Relaxed surfaces of ZrOs2 (P63/mmc)

Miller indices refer to the conventional cell with roughly a = 5.2 Å, c = 8.5 Å. A slab's termination, or an adsorbate's site, needn't be the most stable one. Unless it was free, the lattice is the bulk crystal's, which may come from another functional.

A (11-20) slab (32 Os and 16 Zr atoms), relaxed in r2SCAN:
48
Lattice="8.5846 0 0 0 9.0018 0 0 0 25.3058" pbc="T T F"
Os 2.146 3.865 7.721
Os 6.438 5.137 7.721
Os 2.146 1.556 8.781
Zr 4.84 3.046 8.821
Zr 8.037 3.046 8.821
Zr 0.548 5.956 8.821
Zr 3.745 5.956 8.821
Os 6.438 7.446 8.781
Os 0 0 8.969
Os 4.292 0 8.969
Os 6.438 0.838 9.862
Os 2.146 8.164 9.862
Os 2.146 3.701 10.151
Os 6.438 5.301 10.151
Zr 0.588 1.515 11.336
Zr 3.704 1.515 11.336
Zr 4.881 7.486 11.336
Zr 7.996 7.486 11.336
Os 6.438 2.943 11.352
Os 0 4.501 11.409
Os 4.292 4.501 11.409
Os 2.146 6.059 11.352
Os 6.438 0.704 12.437
Os 2.146 8.298 12.437
Os 2.146 3.797 12.869
Os 6.438 5.205 12.869
Os 0 0 13.897
Os 4.292 0 13.897
Os 2.146 1.558 13.954
Zr 4.881 2.985 13.969
Zr 7.996 2.985 13.969
Zr 0.588 6.016 13.969
Zr 3.704 6.016 13.969
Os 6.438 7.444 13.954
Os 6.438 0.8 15.155
Os 2.146 8.201 15.155
Os 2.146 3.663 15.444
Os 6.438 5.339 15.444
Os 0 4.501 16.337
Os 4.292 4.501 16.337
Zr 0.548 1.455 16.485
Zr 3.745 1.455 16.485
Os 6.438 2.945 16.524
Os 2.146 6.057 16.524
Zr 4.84 7.547 16.485
Zr 8.037 7.547 16.485
Os 6.438 0.636 17.585
Os 2.146 8.366 17.585

A (11-20) slab with O added as an adsorbate (1 O, 32 Os and 16 Zr atoms), relaxed in r2SCAN with the first 26 atoms held:
49
Lattice="8.5846 0 0 0 9.0018 0 0 0 25.3058" pbc="T T F"
Os 2.146 3.865 6.471
Os 6.438 5.137 6.471
Os 2.146 1.556 7.531
Os 6.438 7.446 7.531
Zr 4.84 3.046 7.571
Zr 8.037 3.046 7.571
Zr 0.548 5.956 7.571
Zr 3.745 5.956 7.571
Os 0 0 7.719
Os 4.292 0 7.719
Os 6.438 0.838 8.612
Os 2.146 8.164 8.612
Os 2.146 3.701 8.901
Os 6.438 5.301 8.901
Zr 0.588 1.515 10.086
Zr 3.704 1.515 10.086
Os 6.438 2.943 10.102
Os 2.146 6.059 10.102
Zr 4.881 7.486 10.086
Zr 7.996 7.486 10.086
Os 0 4.501 10.159
Os 4.292 4.501 10.159
Os 6.438 0.704 11.187
Os 2.146 8.298 11.187
Os 2.146 3.797 11.619
Os 6.438 5.205 11.619
Os 0.01 0.024 12.686
Os 4.282 0.024 12.687
Zr 4.883 2.973 12.71
Zr 7.994 2.974 12.709
Zr 0.578 6.025 12.704
Zr 3.715 6.026 12.705
Os 6.439 7.436 12.706
Os 2.146 1.546 12.774
Os 6.44 0.767 13.908
Os 2.144 8.174 13.912
Os 2.146 3.657 14.135
Os 6.436 5.334 14.209
Os 0.007 4.467 15.063
Os 4.283 4.466 15.066
Zr 8.05 7.541 15.244
Os 6.439 2.927 15.258
Os 2.144 5.974 15.299
Zr 4.817 7.542 15.252
Zr 0.567 1.534 15.378
Zr 3.735 1.531 15.387
Os 6.42 0.636 16.326
Os 2.159 8.115 16.362
O 2.143 1.199 16.661
